Relaxed surfaces of AlF3 (P4/nmm)

Miller indices refer to the conventional cell with roughly a = 10.2 Å, c = 7.2 Å. A slab's termination, or an adsorbate's site, needn't be the most stable one. Unless it was free, the lattice is the bulk crystal's, which may come from another functional.

A (001) slab with F10 beyond the crystal's formula (32 Al and 106 F atoms, net moment 10 μB), relaxed in r2SCAN:
138
Lattice="10.1996 0 0 0 10.1996 0 0 0 30.6288" pbc="T T F"
F 2.55 2.55 6.96
F 6.667 1.28 8.224
F 8.632 1.28 8.224
F 6.667 3.82 8.224
F 8.632 3.82 8.224
F 1.28 6.667 8.224
F 3.82 6.667 8.224
F 1.28 8.632 8.224
F 3.82 8.632 8.224
F 2.55 0.698 8.711
F 0.698 2.55 8.711
Al 2.55 2.55 8.699
F 4.402 2.55 8.711
F 2.55 4.402 8.711
F 7.65 7.65 9.322
Al 6.06 2.55 9.406
Al 9.239 2.55 9.406
Al 2.55 6.06 9.406
Al 2.55 9.239 9.406
F 7.65 2.55 10.195
F 2.55 7.65 10.195
F 5.605 1.244 10.545
F 9.694 1.244 10.545
F 2.55 2.55 10.519
F 5.605 3.856 10.545
F 9.694 3.856 10.545
F 1.244 5.605 10.545
F 3.856 5.605 10.545
F 1.244 9.694 10.545
F 3.856 9.694 10.545
F 6.334 6.334 11.087
F 8.965 6.334 11.087
Al 7.65 7.65 11.071
F 6.334 8.965 11.087
F 8.965 8.965 11.087
Al 0.002 0.002 11.722
Al 5.098 0.002 11.722
Al 0.002 5.098 11.722
Al 5.098 5.098 11.722
F 1.242 1.242 12.364
F 3.857 1.242 12.364
Al 2.55 2.55 12.35
F 1.242 3.857 12.364
F 3.857 3.857 12.364
F 6.346 0.531 12.893
F 8.954 0.531 12.893
F 6.346 4.569 12.893
F 8.954 4.569 12.893
F 0.531 6.346 12.893
F 4.569 6.346 12.893
F 7.65 7.65 12.868
F 0.531 8.954 12.893
F 4.569 8.954 12.893
F 7.65 2.55 13.483
F 2.55 7.65 13.483
Al 7.65 0.882 14.082
F 2.55 2.55 14.139
Al 7.65 4.218 14.082
Al 0.882 7.65 14.082
Al 4.218 7.65 14.082
F 7.65 5.879 14.677
F 5.879 7.65 14.677
Al 7.65 7.65 14.694
F 9.421 7.65 14.677
F 7.65 9.421 14.677
F 6.391 1.291 15.314
F 8.908 1.291 15.314
F 6.391 3.808 15.314
F 8.908 3.808 15.314
F 1.291 6.391 15.314
F 3.808 6.391 15.314
F 1.291 8.908 15.314
F 3.808 8.908 15.314
Al 2.55 2.55 15.935
F 2.55 0.779 15.952
F 0.779 2.55 15.952
F 4.321 2.55 15.952
F 2.55 4.321 15.952
Al 5.982 2.55 16.547
Al 9.318 2.55 16.547
Al 2.55 5.982 16.547
F 7.65 7.65 16.49
Al 2.55 9.318 16.547
F 7.65 2.55 17.145
F 2.55 7.65 17.145
F 5.631 1.246 17.736
F 9.668 1.246 17.736
F 5.631 3.854 17.736
F 9.668 3.854 17.736
F 1.246 5.631 17.736
F 3.854 5.631 17.736
F 1.246 9.668 17.736
F 3.854 9.668 17.736
F 2.55 2.55 17.761
F 6.342 6.342 18.265
F 8.957 6.342 18.265
Al 7.65 7.65 18.279
F 6.342 8.957 18.265
F 8.957 8.957 18.265
Al 5.102 5.102 18.906
Al 10.198 5.102 18.906
Al 5.102 10.198 18.906
Al 10.198 10.198 18.906
F 1.234 1.234 19.542
F 3.865 1.234 19.542
F 1.234 3.865 19.542
F 3.865 3.865 19.542
Al 2.55 2.55 19.557
F 6.343 0.505 20.083
F 8.956 0.505 20.083
F 6.343 4.595 20.083
F 8.956 4.595 20.083
F 0.505 6.343 20.083
F 4.595 6.343 20.083
F 7.65 7.65 20.11
F 0.505 8.956 20.083
F 4.595 8.956 20.083
F 7.65 2.55 20.434
F 2.55 7.65 20.434
Al 7.65 0.96 21.223
Al 7.65 4.14 21.223
Al 0.96 7.65 21.223
Al 4.14 7.65 21.223
F 2.55 2.55 21.307
F 7.65 5.798 21.918
F 5.798 7.65 21.918
Al 7.65 7.65 21.93
F 9.501 7.65 21.918
F 7.65 9.501 21.918
F 6.379 1.568 22.405
F 8.92 1.568 22.405
F 6.379 3.532 22.405
F 8.92 3.532 22.405
F 1.568 6.379 22.405
F 3.532 6.379 22.405
F 1.568 8.92 22.405
F 3.532 8.92 22.405
F 7.65 7.65 23.669

A (001) slab with F18 beyond the crystal's formula (64 Al and 210 F atoms), relaxed in r2SCAN:
274
Lattice="10.1996 0 0 0 20.3991 0 0 0 30.6288" pbc="T T F"
F 2.341 7.725 7.082
F 2.347 17.952 7.083
F 2.306 1.443 7.932
F 8.866 7.668 7.9
F 6.582 9.356 7.919
F 2.771 11.548 7.872
F 0.922 13.766 7.917
F 8.903 17.68 7.901
F 6.552 6.836 8.032
F 3.42 14.062 8.044
F 6.513 16.171 7.955
F 6.499 18.67 8.028
F 1.617 3.651 8.055
F 6.904 10.632 8.446
F 9.828 13.46 8.422
F 6.886 14.905 8.487
F 4.037 3.559 8.581
F 4.379 7.794 8.667
F 4.343 17.615 8.695
F 2.757 5.819 8.773
Al 2.581 7.595 8.772
Al 2.557 17.891 8.774
F 2.276 16.102 8.867
F 2.847 19.677 8.935
F 2.459 9.391 9.024
F 0.811 7.468 9.133
F 0.804 18.161 9.146
F 7.655 12.794 9.339
F 7.684 2.552 9.351
Al 2.627 4.15 9.415
Al 5.956 7.612 9.425
Al 5.943 17.86 9.41
Al 2.524 0.922 9.531
Al 9.295 7.635 9.519
Al 2.562 11.091 9.469
Al 2.576 14.459 9.453
Al 9.291 17.873 9.514
F 2.546 12.78 10.028
F 7.593 17.686 10.048
F 7.598 7.784 10.081
F 2.37 2.536 10.224
F 1.046 0.447 10.334
F 1.143 4.667 10.375
F 9.582 9.115 10.413
F 1.072 10.911 10.386
F 5.542 6.318 10.54
F 5.566 9.013 10.469
F 1.115 14.647 10.455
F 5.578 16.528 10.549
F 9.661 16.49 10.519
F 5.528 19.19 10.5
F 9.432 6.286 10.616
F 2.822 7.53 10.607
F 3.874 10.82 10.595
F 2.784 17.814 10.61
F 9.329 19.278 10.566
F 3.87 0.691 10.655
F 3.772 14.852 10.681
F 3.699 4.583 10.83
F 6.328 1.221 11.083
Al 7.594 2.583 11.062
F 6.252 3.871 11.058
F 6.313 11.44 11.096
Al 7.591 12.79 11.053
F 6.237 14.068 11.082
F 8.937 1.292 11.225
F 8.927 3.87 11.171
F 8.924 11.492 11.19
F 8.889 14.119 11.17
Al 10.144 0.023 11.698
Al 0.019 5.062 11.693
Al 5.132 10.219 11.749
Al 10.179 10.259 11.669
Al 0.007 15.253 11.72
Al 5.132 0.029 11.764
Al 5.102 5.093 11.799
Al 5.117 15.321 11.796
F 1.274 8.981 12.122
F 1.196 19.108 12.165
F 1.264 6.35 12.27
F 1.318 16.472 12.254
Al 2.598 7.646 12.358
F 3.886 9.009 12.401
Al 2.579 17.852 12.367
F 3.854 19.23 12.432
F 3.946 16.587 12.521
F 3.952 6.377 12.556
F 0.726 1.206 12.773
F 0.687 3.806 12.769
F 6.48 5.622 12.838
F 6.418 9.59 12.809
F 0.651 11.402 12.85
F 0.598 13.997 12.839
F 6.435 19.794 12.812
F 7.489 2.602 12.886
F 9.032 9.644 12.894
F 7.526 12.808 12.879
F 6.472 15.818 12.863
F 4.729 1.241 13.028
F 4.706 3.874 13.047
F 9.102 5.574 13.006
F 4.675 11.441 12.995
F 4.62 14.085 12.995
F 9.088 15.849 12.975
F 9.055 19.903 13.007
F 2.665 2.535 13.496
F 7.759 7.625 13.471
F 2.614 12.726 13.502
F 7.76 17.844 13.496
Al 0.959 2.518 13.988
Al 7.684 9.299 14.049
Al 0.923 12.712 14.047
Al 7.727 5.96 14.089
F 2.405 7.738 14.13
Al 7.729 16.175 14.106
F 2.347 17.905 14.131
Al 7.677 19.512 14.089
Al 4.3 2.557 14.181
Al 4.261 12.761 14.162
F 9.451 2.478 14.467
F 7.609 10.97 14.607
F 9.433 12.673 14.556
F 7.604 0.779 14.655
Al 7.683 2.547 14.686
F 7.729 4.316 14.738
Al 7.666 12.743 14.686
F 7.74 14.518 14.729
F 5.898 12.8 14.825
F 5.919 2.594 14.889
F 1.323 1.264 15.236
F 1.268 3.783 15.24
F 6.384 8.886 15.238
F 6.358 19.098 15.237
F 6.418 6.381 15.258
F 8.901 8.939 15.333
F 1.298 11.46 15.296
F 1.265 13.984 15.267
F 6.409 16.582 15.252
F 3.841 1.301 15.392
F 3.791 3.817 15.377
F 8.934 6.415 15.362
F 3.815 11.513 15.391
F 3.782 14.018 15.371
F 8.931 16.616 15.388
F 8.877 19.135 15.393
F 4.281 17.805 15.74
F 4.301 7.599 15.804
F 2.46 5.881 15.9
Al 2.533 7.656 15.943
F 2.47 16.084 15.891
Al 2.516 17.852 15.943
F 2.591 9.429 16.022
F 2.595 19.62 15.973
F 0.767 7.726 16.072
F 0.749 17.921 16.162
Al 5.9 17.842 16.448
Al 2.522 0.887 16.54
F 7.853 2.494 16.498
Al 2.471 4.224 16.523
Al 5.939 7.638 16.467
F 7.795 12.661 16.499
Al 2.472 14.439 16.54
Al 9.277 7.687 16.582
Al 2.515 11.1 16.58
Al 9.241 17.881 16.641
F 2.44 2.555 17.133
F 7.586 7.673 17.127
F 7.534 17.865 17.133
F 2.441 12.774 17.158
F 1.145 0.496 17.622
F 5.58 6.314 17.634
F 5.525 8.958 17.634
F 1.098 14.825 17.623
F 5.494 16.525 17.581
F 5.47 19.158 17.601
F 1.112 4.55 17.654
F 2.673 7.591 17.75
F 1.168 10.755 17.735
F 2.711 17.797 17.743
F 3.764 0.605 17.817
F 3.728 4.581 17.766
F 9.602 6.402 17.79
F 9.549 8.997 17.779
F 3.782 10.809 17.82
F 3.719 14.778 17.791
F 9.513 16.593 17.86
F 9.473 19.193 17.856
F 6.254 3.812 18.108
F 6.247 14.022 18.073
F 6.345 1.169 18.197
F 6.314 11.39 18.228
Al 7.621 2.547 18.262
Al 7.602 12.754 18.271
F 8.882 3.927 18.375
F 8.935 14.049 18.358
F 9.004 1.291 18.464
F 8.926 11.418 18.507
Al 5.083 5.078 18.833
Al 5.098 15.306 18.829
Al 10.192 5.146 18.909
Al 5.068 10.18 18.88
Al 10.181 15.337 18.936
Al 0.055 20.376 18.931
Al 5.068 20.37 18.865
Al 0.02 10.141 18.959
F 1.276 8.907 19.439
F 1.263 19.107 19.404
F 1.311 6.28 19.458
F 3.963 6.331 19.547
F 3.887 8.959 19.532
F 1.273 16.529 19.458
F 3.872 19.178 19.546
Al 2.609 7.609 19.576
F 3.947 16.528 19.57
Al 2.605 17.816 19.567
F 6.5 15.816 19.799
F 6.428 5.547 19.948
F 7.416 2.585 20.019
F 6.325 9.579 20.033
F 7.378 12.869 20.022
F 0.767 14.113 20.013
F 6.33 19.709 19.973
F 0.87 1.121 20.063
F 4.672 1.209 20.129
F 0.539 3.909 20.11
F 4.622 3.871 20.08
F 4.657 14.081 20.089
F 9.084 5.753 20.174
F 9.128 9.488 20.243
F 0.617 11.284 20.215
F 4.634 11.386 20.16
F 9.057 15.732 20.254
F 9.154 19.952 20.295
F 7.829 17.863 20.405
F 2.602 12.615 20.548
F 2.606 2.713 20.58
F 7.654 7.619 20.601
Al 0.908 2.526 21.115
Al 0.904 12.764 21.11
Al 7.675 19.477 21.098
Al 4.257 2.539 21.219
Al 7.623 5.94 21.176
Al 7.637 9.308 21.16
Al 4.244 12.787 21.204
Al 7.572 16.249 21.214
F 2.544 7.605 21.29
F 2.516 17.847 21.278
F 9.396 2.238 21.483
F 9.388 12.931 21.495
F 7.74 11.008 21.605
F 7.353 0.722 21.694
F 7.923 4.297 21.762
Al 7.643 2.508 21.855
F 5.857 2.784 21.934
Al 7.618 12.804 21.857
F 7.442 14.58 21.856
F 5.821 12.605 21.962
F 6.163 16.84 22.047
F 3.314 5.494 22.141
F 0.372 6.939 22.207
F 3.295 9.767 22.183
F 3.701 1.729 22.601
F 6.78 6.337 22.585
F 3.648 13.563 22.596
F 8.583 16.748 22.574
F 1.297 2.719 22.728
F 3.687 4.228 22.673
F 9.277 6.633 22.712
F 3.618 11.043 22.709
F 1.334 12.731 22.729
F 7.893 18.956 22.696
F 7.429 8.851 22.757
F 7.853 2.447 23.546
F 7.858 12.674 23.547

A (001) slab with F18 beyond the crystal's formula (64 Al and 210 F atoms, net moment 6 μB), relaxed in r2SCAN:
274
Lattice="10.1996 0 0 0 20.3991 0 0 0 30.6288" pbc="T T F"
F 2.329 7.673 7.094
F 2.31 17.939 7.084
F 2.754 11.514 7.844
F 8.861 7.62 7.916
F 6.579 9.366 7.936
F 0.9 13.79 7.914
F 8.903 17.738 7.905
F 2.157 1.602 7.992
F 6.579 6.838 8.035
F 3.401 14.1 8.021
F 6.49 16.181 7.951
F 1.551 3.475 8.13
F 6.517 18.721 8.058
F 9.811 13.458 8.429
F 6.921 10.641 8.461
F 6.888 14.923 8.489
F 4.036 3.471 8.693
F 4.379 7.712 8.667
F 4.338 17.7 8.683
F 2.702 5.747 8.751
Al 2.578 7.553 8.784
Al 2.546 17.932 8.77
F 2.79 19.768 8.821
F 2.298 16.142 8.926
F 2.498 9.354 9.024
F 0.81 7.462 9.169
F 0.801 18.194 9.182
F 7.662 12.802 9.33
F 7.69 2.572 9.361
Al 5.955 7.601 9.435
Al 2.566 11.071 9.445
Al 2.572 14.462 9.442
Al 5.943 17.871 9.411
Al 2.66 4.12 9.491
Al 9.292 7.627 9.536
Al 9.286 17.881 9.523
Al 2.497 0.939 9.573
F 2.537 12.768 9.985
F 7.592 7.779 10.095
F 7.588 17.662 10.052
F 1.013 0.439 10.328
F 2.358 2.521 10.326
F 1.126 4.64 10.366
F 9.567 9.107 10.427
F 1.078 10.879 10.366
F 1.111 14.627 10.446
F 5.549 6.301 10.544
F 5.544 9.001 10.464
F 5.548 16.515 10.507
F 9.66 16.47 10.484
F 5.542 19.176 10.541
F 9.419 6.267 10.62
F 2.836 7.484 10.612
F 3.872 10.825 10.591
F 2.809 17.937 10.601
F 9.309 19.259 10.616
F 3.851 0.643 10.653
F 3.763 14.819 10.69
F 3.673 4.611 10.897
Al 7.593 12.787 11.034
F 6.309 1.224 11.064
Al 7.579 2.58 11.073
F 6.234 3.865 11.085
F 6.315 11.428 11.083
F 6.233 14.063 11.079
F 8.919 1.283 11.241
F 8.919 3.86 11.192
F 8.933 11.491 11.183
F 8.886 14.118 11.185
Al 10.131 0.026 11.719
Al 0.017 5.059 11.698
Al 5.131 10.224 11.744
Al 10.182 10.26 11.666
Al 0.01 15.254 11.702
Al 5.135 0.031 11.782
Al 5.11 5.105 11.828
Al 5.118 15.318 11.779
F 1.274 8.967 12.118
F 1.33 16.493 12.196
F 1.199 19.131 12.186
F 1.272 6.338 12.26
Al 2.601 7.643 12.364
F 3.876 9.017 12.4
Al 2.584 17.87 12.358
F 3.945 16.602 12.486
F 3.868 19.245 12.479
F 3.977 6.401 12.584
F 0.735 1.229 12.757
F 0.696 3.816 12.774
F 6.502 5.637 12.835
F 6.417 9.588 12.807
F 0.674 11.41 12.826
F 0.607 14.018 12.84
F 6.481 15.845 12.826
F 6.45 19.836 12.833
F 7.471 2.581 12.898
F 9.041 9.662 12.91
F 7.517 12.789 12.868
F 4.727 1.272 13.015
F 9.114 5.58 13.015
F 4.683 11.451 12.991
F 4.633 14.106 13.009
F 9.104 15.884 12.955
F 4.717 3.904 13.091
F 9.069 19.928 13.05
F 2.671 2.556 13.503
F 7.775 7.633 13.474
F 2.623 12.739 13.497
F 7.763 17.867 13.494
Al 0.962 2.527 13.988
Al 0.929 12.714 14.033
Al 7.738 5.969 14.093
F 2.39 7.721 14.138
Al 7.684 9.305 14.055
Al 7.735 16.187 14.079
F 2.335 17.875 14.121
Al 7.682 19.527 14.11
Al 4.303 2.57 14.196
Al 4.268 12.768 14.161
F 9.451 2.485 14.459
F 9.435 12.663 14.532
F 7.599 10.972 14.619
F 7.612 0.786 14.7
Al 7.684 2.553 14.697
F 7.729 4.32 14.73
Al 7.669 12.746 14.672
F 7.75 14.523 14.688
F 5.903 12.811 14.83
F 5.919 2.593 14.909
F 1.322 1.262 15.218
F 6.381 8.882 15.24
F 6.41 16.585 15.223
F 6.357 19.103 15.245
F 1.268 3.781 15.253
F 6.421 6.382 15.253
F 8.895 8.941 15.348
F 1.305 11.458 15.281
F 1.259 13.982 15.261
F 3.843 1.296 15.383
F 3.79 3.814 15.405
F 8.94 6.417 15.368
F 3.819 11.518 15.389
F 3.778 14.018 15.376
F 8.932 16.618 15.376
F 8.877 19.137 15.411
F 4.28 17.806 15.72
F 4.297 7.588 15.799
F 2.449 5.876 15.941
F 2.47 16.08 15.899
Al 2.515 17.846 15.932
F 2.588 19.614 15.929
Al 2.53 7.653 15.957
F 2.601 9.427 16.01
F 0.764 7.736 16.097
F 0.749 17.914 16.17
Al 5.897 17.829 16.433
Al 2.518 0.873 16.519
F 7.864 2.524 16.508
Al 2.465 4.212 16.549
Al 5.932 7.631 16.468
F 7.81 12.678 16.491
Al 2.462 14.43 16.535
Al 9.27 7.685 16.596
Al 2.516 11.094 16.574
Al 9.238 17.872 16.641
F 2.436 2.532 17.135
F 7.577 7.66 17.132
F 7.528 17.843 17.125
F 2.425 12.766 17.154
F 5.482 16.495 17.538
F 1.131 0.471 17.578
F 5.567 6.293 17.62
F 5.517 8.949 17.638
F 1.085 14.819 17.614
F 5.472 19.127 17.614
F 1.095 4.515 17.674
F 1.159 10.737 17.719
F 2.729 17.818 17.731
F 3.749 0.563 17.796
F 3.718 4.554 17.803
F 9.593 6.382 17.789
F 2.683 7.61 17.761
F 9.525 8.989 17.803
F 3.782 10.811 17.822
F 3.698 14.762 17.794
F 9.504 16.583 17.855
F 9.464 19.17 17.872
F 6.223 13.998 18.045
F 6.331 1.154 18.15
F 6.255 3.797 18.143
F 6.324 11.382 18.229
Al 7.615 2.529 18.271
Al 7.598 12.756 18.265
F 9 1.268 18.442
F 8.869 3.906 18.433
F 8.928 14.061 18.369
F 8.926 11.432 18.511
Al 5.089 15.294 18.801
Al 5.065 20.368 18.847
Al 5.082 5.081 18.85
Al 10.189 5.145 18.927
Al 5.069 10.176 18.885
Al 10.183 15.341 18.93
Al 0.068 20.373 18.91
Al 0.017 10.139 18.963
F 1.314 6.281 19.444
F 1.266 8.908 19.445
F 1.28 16.539 19.437
F 1.28 19.116 19.388
F 3.967 6.336 19.55
F 3.884 8.971 19.546
F 3.966 16.534 19.543
Al 2.607 7.613 19.595
Al 2.62 17.819 19.556
F 3.89 19.175 19.565
F 6.527 15.788 19.732
F 6.436 5.58 19.938
F 0.891 1.14 20.012
F 7.39 2.462 20.028
F 6.328 9.574 20.038
F 7.364 12.915 20.017
F 0.781 14.132 20.009
F 6.348 19.756 19.976
F 4.657 1.223 20.088
F 0.539 3.929 20.145
F 4.652 3.884 20.122
F 4.65 14.098 20.085
F 9.088 5.772 20.183
F 0.632 11.292 20.202
F 4.655 11.398 20.165
F 9.121 9.52 20.263
F 9.074 15.759 20.263
F 7.841 17.878 20.302
F 9.187 19.96 20.301
F 2.608 12.62 20.534
F 2.612 2.737 20.577
F 7.663 7.631 20.644
Al 0.913 2.519 21.106
Al 0.907 12.772 21.092
Al 7.54 16.279 21.138
Al 7.702 19.46 21.056
Al 4.257 2.528 21.218
Al 7.627 5.938 21.187
Al 7.633 9.328 21.184
Al 4.244 12.798 21.194
F 2.537 7.597 21.299
F 2.51 17.828 21.267
F 9.398 2.205 21.447
F 9.389 12.937 21.46
F 7.701 11.045 21.605
F 7.902 4.257 21.703
F 7.409 0.631 21.808
Al 7.621 12.846 21.845
Al 7.653 2.467 21.859
F 5.861 2.699 21.946
F 7.498 14.652 21.878
F 6.163 16.928 21.935
F 5.82 12.687 21.962
F 3.311 5.476 22.139
F 0.388 6.941 22.2
F 3.278 9.758 22.168
F 8.649 16.924 22.499
F 3.683 1.678 22.57
F 6.798 6.299 22.608
F 3.621 13.561 22.593
F 8.042 18.797 22.637
F 1.297 2.661 22.724
F 3.709 4.218 22.678
F 9.3 6.609 22.715
F 3.621 11.033 22.693
F 1.339 12.779 22.713
F 7.446 8.885 22.784
F 7.889 2.46 23.545
F 7.87 12.726 23.535

A (101) slab (32 Al and 96 F atoms), relaxed in RPBE with the first 66 atoms held:
128
Lattice="10.4457 0 0 0 12.7786 0 0 0 25.9538" pbc="T T F"
F 7.834 1.063 9.993
Al 0 4.24 9.968
Al 5.223 4.24 9.968
F 2.611 11.663 10.051
F 0.546 5.973 10.215
F 4.677 5.973 10.215
Al 0.905 7.768 10.441
Al 4.318 7.768 10.441
F 2.611 1.435 10.522
F 1.324 9.546 10.731
F 3.898 9.546 10.731
F 6.021 8.113 10.931
Al 7.834 8.119 10.94
F 9.647 8.113 10.931
F 1.267 3.589 11.243
F 3.956 3.589 11.243
F 5.769 0.322 11.262
F 9.9 0.322 11.262
F 6.498 4.485 11.264
F 9.171 4.485 11.264
Al 2.611 10.616 11.521
Al 2.611 2.491 12.02
F 7.834 6.63 11.975
F 1.324 7.442 12.214
F 3.898 7.442 12.214
F 1.275 11.612 12.31
F 3.948 11.612 12.31
F 7.834 9.18 12.446
Al 7.834 4.893 12.467
F 1.267 1.39 12.793
F 3.956 1.39 12.793
F 7.834 3.148 12.952
F 2.611 9.572 13.002
Al 0 12.749 12.977
Al 5.223 12.749 12.977
F 6.49 11.329 13.161
F 9.179 11.329 13.161
F 2.611 3.539 13.508
Al 2.611 7.827 13.487
F 6.498 1.108 13.643
F 9.171 1.108 13.643
F 6.547 5.277 13.74
F 9.121 5.277 13.74
Al 7.834 10.229 13.934
F 2.611 6.089 13.979
Al 7.834 2.103 14.432
F 1.275 8.235 14.69
F 3.948 8.235 14.69
F 6.49 9.131 14.71
F 9.179 9.131 14.71
F 0.546 12.398 14.692
F 4.677 12.398 14.692
F 0.798 4.607 15.023
Al 2.611 4.6 15.013
F 4.425 4.607 15.023
F 6.547 3.173 15.222
F 9.121 3.173 15.222
F 7.834 11.284 15.432
Al 6.128 4.952 15.513
Al 9.541 4.952 15.513
F 5.769 6.746 15.739
F 9.9 6.746 15.739
F 7.834 1.056 15.903
Al 0 8.48 15.985
Al 5.223 8.48 15.985
F 2.611 11.657 15.961
F 4.966 9.033 5.859
F 2.654 4.183 6.081
F 8.33 5.42 6.466
F 6.772 7.226 7.186
Al 5.856 8.689 7.194
F 7.125 9.98 7.375
F 2.604 12.088 7.449
Al 2.596 3.593 7.614
F 6.466 1.128 7.784
F 2.526 1.897 7.853
F 8.708 12.402 7.888
Al 7.839 5.771 8.02
F 1.239 4.138 8.564
F 3.958 4.108 8.586
F 6.428 4.841 8.623
F 4.906 8.363 8.639
Al 7.948 10.979 8.712
F 9.164 4.785 8.77
F 0.473 8.068 8.784
Al 2.579 0.236 8.86
F 0.692 0.33 8.906
F 4.36 0.438 9.048
F 6.466 11.703 9.264
Al 6.074 0.796 9.412
F 7.885 6.931 9.404
Al 9.504 0.551 9.548
F 9.925 2.446 9.577
F 7.757 9.448 9.685
F 5.739 2.565 9.78
F 2.68 7.415 9.898
F 9.216 11.386 9.86
F 3.993 1.333 16.094
F 7.903 5.305 16.056
F 0.516 10.155 16.174
F 2.534 3.271 16.269
F 4.702 10.274 16.377
Al 4.281 12.168 16.406
F 2.662 5.788 16.55
Al 0.851 11.924 16.542
F 1.243 1.017 16.689
F 9.583 12.281 16.905
F 5.915 12.389 17.048
Al 7.802 12.484 17.094
Al 2.725 1.741 17.242
F 5.696 4.651 17.17
F 3.942 7.935 17.184
F 10.129 4.357 17.315
F 1.205 7.879 17.331
F 6.462 8.582 17.39
F 9.181 8.611 17.367
Al 2.616 6.948 17.933
F 3.485 0.317 18.065
F 7.749 10.822 18.101
F 1.243 11.591 18.169
Al 7.819 9.126 18.34
F 7.827 0.632 18.505
F 1.902 2.74 18.579
Al 0.633 4.031 18.76
F 1.55 5.494 18.767
F 3.108 7.299 19.487
F 7.877 8.536 19.873
F 10.188 3.687 20.095

A (101) slab (32 Al and 96 F atoms), relaxed in RPBE with the first 91 atoms held:
128
Lattice="10.4457 0 0 0 12.7786 0 0 0 25.9538" pbc="T T F"
F 4.966 9.033 4.609
F 2.654 4.183 4.831
F 8.33 5.42 5.216
F 6.772 7.226 5.936
Al 5.856 8.689 5.944
F 7.125 9.98 6.125
F 2.604 12.088 6.199
Al 2.596 3.593 6.364
F 6.466 1.128 6.534
F 2.526 1.897 6.603
F 8.708 12.402 6.638
Al 7.839 5.771 6.77
F 1.239 4.138 7.314
F 3.958 4.108 7.336
F 6.428 4.841 7.373
F 4.906 8.363 7.389
F 9.164 4.785 7.52
F 0.473 8.068 7.534
Al 7.948 10.979 7.462
Al 2.579 0.236 7.61
F 0.692 0.33 7.656
F 4.36 0.438 7.798
F 6.466 11.703 8.014
Al 6.074 0.796 8.162
F 7.885 6.931 8.154
Al 9.504 0.551 8.298
F 9.925 2.446 8.327
F 7.757 9.448 8.435
F 5.739 2.565 8.53
F 2.68 7.415 8.648
F 9.216 11.386 8.61
F 7.834 1.063 8.743
Al 0 4.24 8.718
Al 5.223 4.24 8.718
F 2.611 11.663 8.801
F 0.546 5.973 8.965
F 4.677 5.973 8.965
Al 0.905 7.768 9.191
Al 4.318 7.768 9.191
F 2.611 1.435 9.272
F 1.324 9.546 9.481
F 3.898 9.546 9.481
F 6.021 8.113 9.681
Al 7.834 8.119 9.69
F 9.647 8.113 9.681
F 5.769 0.322 10.012
F 9.9 0.322 10.012
F 1.267 3.589 9.993
F 3.956 3.589 9.993
F 6.498 4.485 10.014
F 9.171 4.485 10.014
Al 2.611 10.616 10.271
F 7.834 6.63 10.725
Al 2.611 2.491 10.77
F 1.324 7.442 10.964
F 3.898 7.442 10.964
F 1.275 11.612 11.06
F 3.948 11.612 11.06
Al 7.834 4.893 11.217
F 7.834 9.18 11.196
F 1.267 1.39 11.543
F 3.956 1.39 11.543
F 7.834 3.148 11.702
Al 0 12.749 11.727
Al 5.223 12.749 11.727
F 2.611 9.572 11.752
F 6.49 11.329 11.911
F 9.179 11.329 11.911
Al 2.611 7.827 12.237
F 2.611 3.539 12.258
F 6.498 1.108 12.393
F 9.171 1.108 12.393
F 6.547 5.277 12.49
F 9.121 5.277 12.49
F 2.611 6.089 12.729
Al 7.834 10.229 12.684
Al 7.834 2.103 13.182
F 1.275 8.235 13.44
F 3.948 8.235 13.44
F 0.546 12.398 13.442
F 4.677 12.398 13.442
F 6.49 9.131 13.46
F 9.179 9.131 13.46
F 0.798 4.607 13.773
Al 2.611 4.6 13.763
F 4.425 4.607 13.773
F 6.547 3.173 13.972
F 9.121 3.173 13.972
F 7.834 11.284 14.182
Al 6.128 4.952 14.263
Al 9.541 4.952 14.263
F 5.848 6.818 14.307
F 9.975 6.742 14.488
F 7.778 1.027 14.622
F 7.881 5.352 14.718
Al 5.242 8.427 14.683
Al 10.442 8.49 14.685
F 2.644 11.55 14.661
F 2.673 3.151 14.945
F 0.488 10.178 14.969
F 4.673 10.157 15.104
Al 4.329 11.933 15.084
F 2.623 5.705 15.323
Al 0.917 11.959 15.295
F 1.333 1.011 15.466
F 9.638 12.307 15.686
F 3.817 0.72 15.78
F 5.945 12.186 15.772
Al 7.831 12.444 15.827
F 5.707 4.789 15.919
F 3.99 7.815 15.892
F 1.263 7.925 16.035
F 9.86 4.621 16.062
F 6.471 8.577 16.112
F 9.192 8.557 16.091
Al 2.556 1.988 16.311
Al 2.602 6.92 16.675
F 7.847 10.778 16.844
F 1.477 11.69 16.899
F 1.042 2.865 17.126
Al 7.839 9.076 17.073
F 7.789 0.604 17.223
F 1.375 5.623 17.503
Al 0.231 4.324 17.587
F 3.438 2.381 17.668
F 3.137 7.263 18.215
F 7.889 8.481 18.602
F 9.739 4.287 18.933
